Relaxed point defects in MgHfO3 (R3c)

Each is one defect in a periodic cell, named by the atoms that it adds and removes. Nearby atoms may have rearranged, and its site needn't be the most stable one. Unless it was free, the lattice is the bulk crystal's, which may come from another functional.

One interstitial Cl atom (ClHf16Mg16O48, charge -1), loosely relaxed in r2SCAN:
81
Lattice="-5.2624 -9.1147 0 -10.5247 0 0 -5.2624 -3.0382 -9.4706" pbc="T T T"
Mg -15.807 -12.108 -9.466
Mg -10.55 -12.112 -9.437
Hf -13.154 -10.609 -8.872
Hf -15.844 -6.09 -8.884
Hf -18.449 -10.668 -8.764
Hf -10.538 -6.052 -8.793
O -14.96 -10.779 -7.955
O -12.408 -8.962 -7.956
O -9.558 -7.57 -7.951
O -7.139 -6.277 -8.048
O -12.053 -3.053 -7.967
O -6.851 -2.961 -7.964
O -17.653 -9.037 -7.916
O -14.773 -7.547 -7.944
O -12.361 -6.219 -7.938
O -15.056 -4.483 -7.933
O -9.754 -4.418 -7.932
O -9.728 -10.871 -7.848
Mg -7.897 -4.555 -7.215
Mg -10.552 -9.163 -7.112
Mg -15.799 -9.119 -7.114
Mg -13.159 -4.539 -7.117
Hf -7.94 -7.601 -6.591
Hf -13.171 -7.581 -6.499
Hf -10.536 -3.04 -6.484
Hf -5.244 -3.093 -6.448
O -6.476 -4.674 -5.845
O -13.793 -3.141 -5.773
O -16.526 -10.499 -5.575
O -11.299 -10.532 -5.555
O -14.199 -9.057 -5.574
O -8.961 -9.073 -5.601
O -16.658 -7.806 -5.637
O -11.365 -7.769 -5.614
O -8.696 -5.991 -5.596
O -11.501 -4.544 -5.555
O -8.729 -3.164 -5.582
O -13.932 -5.943 -5.547
Mg -15.885 -6.164 -4.928
Mg -18.409 -10.616 -4.787
Mg -10.497 -6.105 -4.766
Mg -13.171 -10.616 -4.719
Hf -7.904 -4.542 -4.19
Hf -15.803 -9.089 -4.135
Hf -10.545 -9.073 -4.135
Hf -13.069 -4.583 -4.073
Cl -4.947 -3.907 -4.009
O -15.048 -7.416 -3.257
O -11.955 -6.143 -3.328
O -12.348 -9.25 -3.191
O -7.066 -9.223 -3.22
O -9.699 -7.48 -3.212
O -6.812 -5.995 -3.249
O -9.667 -4.709 -3.233
O -7.277 -2.863 -3.178
O -12.386 -2.845 -3.247
O -9.543 -1.436 -3.194
O -4.234 -1.35 -3.149
Mg -13.173 -7.51 -2.358
Mg -7.849 -7.54 -2.381
Mg -10.527 -3.041 -2.393
O -14.003 -5.031 -2.336
Mg -5.372 -2.748 -2.14
Hf -10.505 -6.091 -1.798
Hf -5.214 -6.028 -1.759
Hf -2.62 -1.452 -1.773
Hf -7.99 -1.477 -1.736
O -6.31 -7.522 -0.852
O -8.71 -6.203 -0.862
O -11.309 -4.438 -0.922
O -6.015 -4.351 -0.873
O -13.961 -9.003 -0.792
O -8.663 -8.945 -0.837
O -11.619 -7.499 -0.842
O -8.979 -3.003 -0.844
O -3.741 -2.823 -0.793
O -11.363 -1.655 -0.84
O -6.193 -1.608 -0.771
O -14.222 -6.444 -0.507
Mg -13.282 -4.607 -0.37
Mg -7.898 -4.528 -0.024

One interstitial Cl atom (ClHf16Mg16O48, charge +1), loosely relaxed in r2SCAN:
81
Lattice="-5.2624 -9.1147 0 -10.5247 0 0 -5.2624 -3.0382 -9.4706" pbc="T T T"
Mg -7.929 -7.519 -9.46
Mg -15.841 -12.089 -9.313
Hf -18.44 -10.58 -9.007
Hf -13.192 -10.554 -8.758
Hf -15.785 -6.118 -8.831
Hf -10.553 -6.041 -8.795
O -12.387 -6.262 -7.986
O -15.072 -4.431 -8.01
O -6.873 -3.005 -7.959
O -12.363 -8.957 -7.894
O -14.773 -7.598 -7.921
O -9.485 -7.523 -7.92
O -7.076 -6.248 -7.921
O -9.782 -4.383 -7.896
O -14.954 -10.805 -7.819
O -9.575 -10.761 -7.801
O -17.721 -9.087 -7.796
O -12.175 -2.848 -7.818
Mg -13.177 -4.565 -7.236
Mg -10.517 -9.081 -7.082
Mg -7.927 -4.548 -7.067
Mg -15.788 -9.132 -7.025
Hf -13.164 -7.63 -6.473
Hf -7.905 -7.534 -6.456
Hf -5.332 -3.091 -6.506
Hf -10.538 -3.091 -6.342
Mg -18.454 -10.645 -6.173
O -11.594 -4.745 -5.786
O -14.002 -3.344 -5.78
O -16.558 -10.466 -5.591
O -8.953 -9.055 -5.582
O -11.364 -7.784 -5.551
O -14.01 -6.023 -5.584
O -6.329 -4.556 -5.567
O -11.258 -10.553 -5.525
O -14.209 -9.052 -5.526
O -16.666 -7.763 -5.508
O -8.667 -5.915 -5.546
O -8.713 -3.182 -5.512
Mg -13.168 -10.585 -4.697
Mg -10.512 -6.113 -4.735
Mg -5.316 -6.111 -4.693
Hf -13.189 -4.729 -4.28
Hf -10.492 -9.107 -4.113
Hf -7.877 -4.525 -4.077
Hf -15.891 -9.125 -4.04
O -11.686 -3.284 -3.774
Cl -13.115 -2.335 -3.577
O -12.306 -9.28 -3.195
O -15.044 -7.466 -3.185
O -9.754 -7.456 -3.196
O -12.112 -6.077 -3.239
O -6.841 -5.998 -3.16
O -9.643 -4.752 -3.152
O -4.414 -4.728 -3.217
O -9.47 -1.442 -3.172
O -7.109 -2.904 -3.142
O -6.968 -9.106 -2.85
O -4.323 -1.372 -2.937
Mg -13.168 -7.614 -2.47
Mg -7.919 -7.465 -2.293
Mg -5.238 -3.065 -2.287
Mg -10.393 -3.035 -2.29
Hf -10.531 -6.065 -1.749
Hf -5.267 -6.071 -1.737
Hf -7.863 -1.498 -1.739
Hf -2.685 -1.266 -1.44
O -13.949 -8.962 -0.85
O -13.963 -6.162 -0.85
O -11.562 -7.554 -0.831
O -8.736 -6.183 -0.788
O -11.317 -4.427 -0.837
O -5.983 -4.398 -0.82
O -8.933 -2.98 -0.818
O -3.667 -2.914 -0.764
O -11.371 -1.716 -0.823
O -8.78 -8.803 -0.709
O -6.285 -7.483 -0.707
O -6.133 -1.621 -0.717
Mg -7.87 -4.521 -0.003
Mg -10.538 -0.018 -0.014

One interstitial Cl atom (ClHf16Mg16O48, charge +3), loosely relaxed in r2SCAN:
81
Lattice="-5.2624 -9.1147 0 -10.5247 0 0 -5.2624 -3.0382 -9.4706" pbc="T T T"
Hf -18.418 -10.635 -9.002
Hf -13.172 -10.534 -8.833
Hf -15.694 -6.114 -8.833
Hf -10.604 -6.139 -8.834
O -7.152 -6.062 -8.083
O -9.565 -4.452 -8.084
O -6.967 -3.164 -8.084
O -14.959 -10.807 -7.931
O -9.601 -10.818 -7.852
O -17.723 -9.067 -7.852
O -12.357 -8.95 -7.944
O -14.728 -7.612 -7.946
O -9.474 -7.553 -7.935
O -12.384 -6.229 -7.946
O -15.035 -4.43 -7.931
O -12.144 -2.911 -7.856
Mg -15.795 -9.12 -7.139
Mg -10.516 -9.12 -7.14
Mg -13.156 -4.55 -7.141
Mg -7.895 -4.559 -6.829
Hf -13.158 -7.597 -6.496
Hf -7.923 -7.547 -6.481
Hf -5.29 -3.091 -6.48
Hf -10.47 -3.041 -6.482
Mg -18.421 -10.634 -6.061
O -11.301 -10.512 -5.651
O -16.607 -7.746 -5.656
O -11.561 -4.536 -5.653
O -16.507 -10.528 -5.606
O -14.165 -9.105 -5.594
O -8.947 -9.033 -5.608
O -11.349 -7.716 -5.594
O -13.959 -5.97 -5.594
O -14.019 -3.23 -5.605
O -8.655 -5.934 -5.529
O -6.323 -4.53 -5.53
O -8.705 -3.214 -5.531
Mg -5.302 -6.101 -4.731
Mg -10.526 -6.036 -4.73
Mg -7.856 -1.541 -4.731
Hf -15.691 -9.117 -4.194
Hf -10.571 -9.029 -4.195
Hf -13.208 -4.644 -4.196
Hf -7.896 -4.559 -3.999
O -12.334 -9.284 -3.24
O -6.98 -9.086 -3.212
O -15.027 -7.467 -3.239
O -9.768 -7.47 -3.206
O -6.869 -6.066 -3.163
O -12.109 -6.041 -3.236
O -9.712 -4.693 -3.16
O -4.437 -4.723 -3.206
O -12.286 -3.097 -3.186
O -7.102 -2.918 -3.162
O -9.484 -1.482 -3.207
O -4.428 -1.483 -3.187
Cl -2.627 -1.525 -3.202
Mg -13.157 -7.599 -2.454
Mg -7.946 -7.605 -2.285
Mg -5.232 -3.077 -2.287
Mg -10.505 -2.994 -2.282
Hf -10.54 -6.052 -1.764
Hf -5.282 -6.106 -1.765
Hf -7.866 -1.521 -1.766
O -13.916 -8.99 -0.869
O -11.569 -7.56 -0.869
O -13.984 -6.243 -0.871
O -8.68 -8.938 -0.789
O -6.285 -7.547 -0.762
O -8.73 -6.238 -0.823
O -11.285 -4.458 -0.762
O -6.021 -4.444 -0.821
O -8.93 -2.994 -0.821
O -3.707 -3.05 -0.791
O -11.296 -1.688 -0.79
O -6.113 -1.674 -0.767
Hf -2.632 -1.52 -0.185
Mg -15.727 -9.114 -0.023
Mg -10.56 -9.069 -0.025
Mg -13.185 -4.613 -0.025
Mg -7.894 -4.559 -0.026

One interstitial Cl atom (ClHf16Mg16O48, charge +5), loosely relaxed in r2SCAN:
81
Lattice="-5.2624 -9.1147 0 -10.5247 0 0 -5.2624 -3.0382 -9.4706" pbc="T T T"
Hf -18.42 -10.634 -9.084
Hf -13.178 -10.548 -8.812
Hf -15.697 -6.107 -8.812
Hf -10.596 -6.141 -8.812
O -7.145 -6.072 -8.041
O -9.581 -4.453 -8.04
O -6.958 -3.154 -8.039
O -14.964 -10.801 -7.915
O -9.572 -10.826 -7.851
O -12.351 -8.955 -7.927
O -14.734 -7.619 -7.925
O -9.478 -7.559 -7.916
O -12.387 -6.22 -7.927
O -15.028 -4.43 -7.915
O -12.152 -2.876 -7.85
O -17.747 -9.088 -7.849
Mg -15.828 -9.124 -7.173
Mg -10.5 -9.146 -7.175
Mg -13.143 -4.521 -7.174
Mg -7.896 -4.559 -6.79
Hf -13.157 -7.597 -6.525
Hf -7.931 -7.535 -6.474
Hf -5.298 -3.101 -6.473
Hf -10.454 -3.04 -6.472
Mg -18.419 -10.634 -6.345
O -16.54 -10.537 -5.583
O -11.246 -10.507 -5.602
O -14.136 -9.119 -5.567
O -8.919 -9.056 -5.584
O -16.633 -7.798 -5.602
O -11.346 -7.684 -5.572
O -13.986 -5.986 -5.57
O -11.593 -4.488 -5.604
O -14.01 -3.197 -5.585
O -8.654 -5.933 -5.503
O -6.325 -4.53 -5.504
O -8.704 -3.214 -5.504
Mg -5.354 -6.126 -4.719
Mg -10.523 -5.975 -4.72
Mg -7.808 -1.574 -4.718
Hf -15.615 -9.139 -4.245
Hf -10.594 -8.956 -4.247
Hf -13.263 -4.697 -4.245
Hf -7.896 -4.558 -3.973
Cl -2.632 -1.521 -3.723
O -12.294 -9.293 -3.235
O -15.059 -7.496 -3.234
O -9.762 -7.463 -3.197
O -6.889 -6.104 -3.158
O -12.118 -6.001 -3.235
O -9.735 -4.657 -3.156
O -4.447 -4.723 -3.198
O -7.059 -2.916 -3.158
O -9.476 -1.492 -3.198
O -7.126 -9.483 -3.132
O -12.541 -2.766 -3.135
O -4.016 -1.432 -3.133
Mg -13.157 -7.597 -2.488
Mg -7.977 -7.615 -2.248
Mg -5.207 -3.101 -2.248
Mg -10.502 -2.959 -2.247
Hf -5.305 -6.117 -1.759
Hf -10.54 -6.023 -1.759
Hf -7.84 -1.537 -1.76
O -13.917 -9.001 -0.893
O -11.562 -7.554 -0.894
O -13.992 -6.237 -0.895
O -8.68 -8.952 -0.767
O -6.314 -7.587 -0.799
O -8.737 -6.24 -0.803
O -11.307 -4.412 -0.798
O -6.017 -4.45 -0.804
O -8.927 -2.987 -0.803
O -3.697 -3.041 -0.767
O -11.307 -1.683 -0.765
O -6.06 -1.678 -0.801
Hf -2.634 -1.517 -0.105
Mg -15.721 -9.114 -0.016
Mg -10.562 -9.06 -0.017
Mg -13.189 -4.617 -0.018
Mg -7.894 -4.559 -0.038

One interstitial Cl atom (ClHf16Mg16O48, atomic moments summing to 0.9 μB), loosely relaxed in r2SCAN:
81
Lattice="-5.2624 -9.1147 0 -10.5247 0 0 -5.2624 -3.0382 -9.4706" pbc="T T T"
Mg -15.794 -12.122 -9.468
Mg -10.551 -12.132 -9.449
Hf -13.161 -10.613 -8.859
Hf -15.839 -6.089 -8.88
Hf -18.425 -10.665 -8.803
Hf -10.546 -6.047 -8.787
O -12.406 -8.963 -7.956
O -9.535 -7.578 -7.978
O -7.127 -6.262 -8.021
O -15.054 -4.465 -7.955
O -12.068 -3.027 -7.962
O -6.848 -2.965 -7.964
O -14.961 -10.778 -7.947
O -9.721 -10.83 -7.911
O -17.665 -9.022 -7.94
O -14.772 -7.545 -7.941
O -12.365 -6.221 -7.938
O -9.76 -4.413 -7.928
Mg -7.895 -4.551 -7.18
Mg -15.806 -9.111 -7.117
Mg -10.55 -9.145 -7.115
Mg -13.17 -4.537 -7.146
Hf -7.939 -7.605 -6.573
Hf -13.168 -7.589 -6.5
Hf -5.239 -3.065 -6.48
Hf -10.525 -3.023 -6.491
O -6.431 -4.617 -5.787
O -13.829 -3.15 -5.764
O -16.535 -10.497 -5.574
O -11.289 -10.54 -5.556
O -14.201 -9.057 -5.572
O -8.963 -9.073 -5.602
O -16.658 -7.806 -5.642
O -11.36 -7.766 -5.613
O -8.678 -5.978 -5.599
O -13.921 -5.937 -5.56
O -11.489 -4.551 -5.567
O -8.73 -3.169 -5.579
Mg -15.871 -6.173 -4.945
Mg -18.417 -10.617 -4.784
Mg -10.481 -6.124 -4.753
Mg -13.167 -10.618 -4.722
Hf -12.993 -4.588 -4.152
Hf -7.923 -4.536 -4.173
Hf -15.804 -9.091 -4.137
Hf -10.548 -9.083 -4.138
Cl -4.884 -4.021 -3.875
O -15.056 -7.388 -3.274
O -12.003 -6.133 -3.297
O -12.393 -2.864 -3.257
O -12.349 -9.268 -3.2
O -7.07 -9.23 -3.221
O -9.731 -7.472 -3.219
O -6.854 -6.014 -3.233
O -9.691 -4.712 -3.229
O -7.252 -2.873 -3.178
O -9.542 -1.442 -3.198
O -4.236 -1.367 -3.158
Mg -13.179 -7.569 -2.364
Mg -7.892 -7.566 -2.385
Mg -10.539 -3.039 -2.388
O -14.037 -4.972 -2.311
Mg -5.392 -2.714 -2.134
Hf -10.514 -6.089 -1.773
Hf -5.301 -6.054 -1.765
Hf -2.622 -1.461 -1.775
Hf -8.002 -1.487 -1.738
O -8.714 -6.212 -0.854
O -11.327 -4.438 -0.904
O -6.019 -4.365 -0.864
O -11.362 -1.666 -0.852
O -13.968 -8.99 -0.817
O -8.652 -8.944 -0.842
O -11.591 -7.529 -0.84
O -6.299 -7.523 -0.84
O -8.984 -3.012 -0.847
O -3.75 -2.82 -0.786
O -6.21 -1.609 -0.754
O -14.095 -6.398 -0.69
Mg -2.739 -4.551 -0.224
Mg -7.903 -4.53 -0.017

One interstitial Cl atom (ClHf16Mg16O48, charge +2, atomic moments summing to 0.9 μB), loosely relaxed in r2SCAN:
81
Lattice="-5.2624 -9.1147 0 -10.5247 0 0 -5.2624 -3.0382 -9.4706" pbc="T T T"
Mg -13.143 -7.551 -9.46
Mg -7.926 -7.524 -9.458
Mg -15.854 -12.097 -9.346
Hf -18.447 -10.574 -9.012
Hf -13.168 -10.552 -8.765
Hf -15.796 -6.114 -8.835
Hf -10.54 -6.046 -8.795
O -15.097 -4.421 -8.015
O -12.359 -8.939 -7.896
O -14.747 -7.575 -7.92
O -9.482 -7.526 -7.919
O -7.079 -6.254 -7.922
O -12.353 -6.205 -7.903
O -9.795 -4.377 -7.883
O -6.878 -3.004 -7.95
O -14.96 -10.773 -7.834
O -9.574 -10.769 -7.793
O -17.725 -9.077 -7.805
O -12.174 -2.842 -7.813
Mg -13.224 -4.52 -7.265
Mg -10.508 -9.081 -7.079
Mg -7.922 -4.564 -7.065
Mg -15.802 -9.086 -7.035
Hf -13.153 -7.644 -6.458
Hf -7.915 -7.535 -6.453
Hf -5.348 -3.081 -6.496
Hf -10.462 -2.987 -6.407
Mg -18.457 -10.651 -6.202
O -14.006 -3.372 -5.777
O -11.552 -4.68 -5.706
O -16.555 -10.444 -5.602
O -8.954 -9.062 -5.583
O -14.023 -6.035 -5.569
O -6.334 -4.558 -5.562
O -11.261 -10.539 -5.526
O -14.206 -9.055 -5.52
O -16.668 -7.769 -5.513
O -11.351 -7.768 -5.532
O -8.667 -5.913 -5.541
O -8.691 -3.167 -5.518
Mg -13.153 -10.58 -4.682
Mg -10.48 -6.13 -4.676
Mg -5.36 -6.128 -4.701
Hf -13.28 -4.794 -4.228
Hf -10.483 -9.122 -4.111
Hf -7.876 -4.523 -4.075
Hf -15.88 -9.118 -4.041
O -11.666 -3.343 -3.873
Cl -13.061 -2.371 -3.656
O -12.297 -9.29 -3.189
O -15.05 -7.453 -3.186
O -9.761 -7.47 -3.177
O -12.122 -6.081 -3.229
O -6.845 -6.004 -3.156
O -9.646 -4.769 -3.154
O -4.455 -4.711 -3.195
O -9.481 -1.454 -3.174
O -7.116 -2.9 -3.145
O -4.261 -1.404 -2.967
O -6.978 -9.123 -2.867
Mg -13.171 -7.63 -2.465
Mg -7.922 -7.475 -2.304
Mg -10.378 -3.058 -2.302
Mg -5.257 -3.043 -2.278
Hf -10.527 -6.071 -1.73
Hf -5.284 -6.069 -1.718
Hf -7.868 -1.502 -1.735
Hf -2.688 -1.275 -1.458
O -13.953 -8.961 -0.854
O -13.971 -6.162 -0.856
O -11.318 -4.421 -0.852
O -11.569 -7.557 -0.833
O -8.729 -6.193 -0.784
O -5.997 -4.394 -0.799
O -8.932 -2.983 -0.812
O -3.667 -2.918 -0.769
O -11.372 -1.725 -0.841
O -8.771 -8.823 -0.694
O -6.295 -7.497 -0.712
O -6.125 -1.634 -0.731
Mg -10.541 -0.029 -0.021

One interstitial Cl atom (ClHf16Mg16O48, charge +4, atomic moments summing to 0.8 μB), loosely relaxed in r2SCAN:
81
Lattice="-5.2624 -9.1147 0 -10.5247 0 0 -5.2624 -3.0382 -9.4706" pbc="T T T"
Hf -18.419 -10.636 -9.027
Hf -13.174 -10.534 -8.832
Hf -15.691 -6.112 -8.833
Hf -10.605 -6.142 -8.833
O -7.146 -6.062 -8.062
O -9.568 -4.458 -8.062
O -6.97 -3.159 -8.063
O -14.96 -10.81 -7.935
O -9.599 -10.823 -7.864
O -17.73 -9.068 -7.862
O -12.354 -8.952 -7.94
O -14.733 -7.615 -7.94
O -9.473 -7.552 -7.937
O -12.386 -6.225 -7.942
O -15.037 -4.43 -7.934
O -12.141 -2.903 -7.865
Mg -15.81 -9.128 -7.164
Mg -10.504 -9.129 -7.166
Mg -13.155 -4.534 -7.163
Mg -7.894 -4.558 -6.8
Hf -13.159 -7.597 -6.512
Hf -7.926 -7.544 -6.484
Hf -5.293 -3.093 -6.483
Hf -10.467 -3.04 -6.483
Mg -18.419 -10.633 -6.13
O -16.518 -10.527 -5.61
O -11.277 -10.508 -5.635
O -14.154 -9.113 -5.585
O -8.94 -9.042 -5.612
O -16.619 -7.769 -5.635
O -11.348 -7.701 -5.588
O -13.97 -5.975 -5.588
O -11.574 -4.518 -5.639
O -14.014 -3.219 -5.61
O -8.653 -5.935 -5.517
O -6.322 -4.527 -5.518
O -8.708 -3.214 -5.519
Mg -5.324 -6.113 -4.728
Mg -10.526 -6.006 -4.727
Mg -7.833 -1.557 -4.727
Hf -15.661 -9.137 -4.231
Hf -10.571 -8.993 -4.233
Hf -13.238 -4.657 -4.23
Hf -7.894 -4.558 -3.987
O -12.304 -9.29 -3.241
O -7.072 -9.189 -3.235
O -15.05 -7.49 -3.24
O -9.769 -7.47 -3.203
O -6.874 -6.082 -3.166
O -12.117 -6.011 -3.24
O -9.721 -4.682 -3.163
O -4.436 -4.725 -3.204
O -12.31 -2.974 -3.227
O -7.086 -2.914 -3.164
O -9.48 -1.48 -3.204
O -4.304 -1.513 -3.216
Cl -2.632 -1.522 -2.981
Mg -13.157 -7.597 -2.467
Mg -7.961 -7.582 -2.269
Mg -5.243 -3.103 -2.269
Mg -10.478 -2.99 -2.268
Hf -5.284 -6.116 -1.765
Hf -10.549 -6.044 -1.764
Hf -7.853 -1.518 -1.765
O -13.914 -8.993 -0.881
O -11.569 -7.556 -0.882
O -13.987 -6.245 -0.884
O -8.678 -8.951 -0.785
O -6.301 -7.567 -0.786
O -8.739 -6.237 -0.82
O -6.019 -4.452 -0.82
O -11.295 -4.434 -0.785
O -8.924 -2.989 -0.818
O -3.698 -3.043 -0.788
O -11.307 -1.684 -0.786
O -6.086 -1.677 -0.788
Hf -2.633 -1.522 -0.117
Mg -15.721 -9.115 -0.029
Mg -10.561 -9.061 -0.029
Mg -13.189 -4.619 -0.031
Mg -7.895 -4.56 -0.036
